Relaxed crystal structures

MgMoN2 (R3m), relaxed in r2SCAN:
{"group": "R3m", "cell": {"a": 2.904, "c": 16}, "sites": [["Mo", "3a", 0, 0, 0], ["Mg", "3a", 0, 0, 0.1705], ["N", "3a", 0, 0, 0.748], ["N", "3a", 0, 0, 0.5858]]}
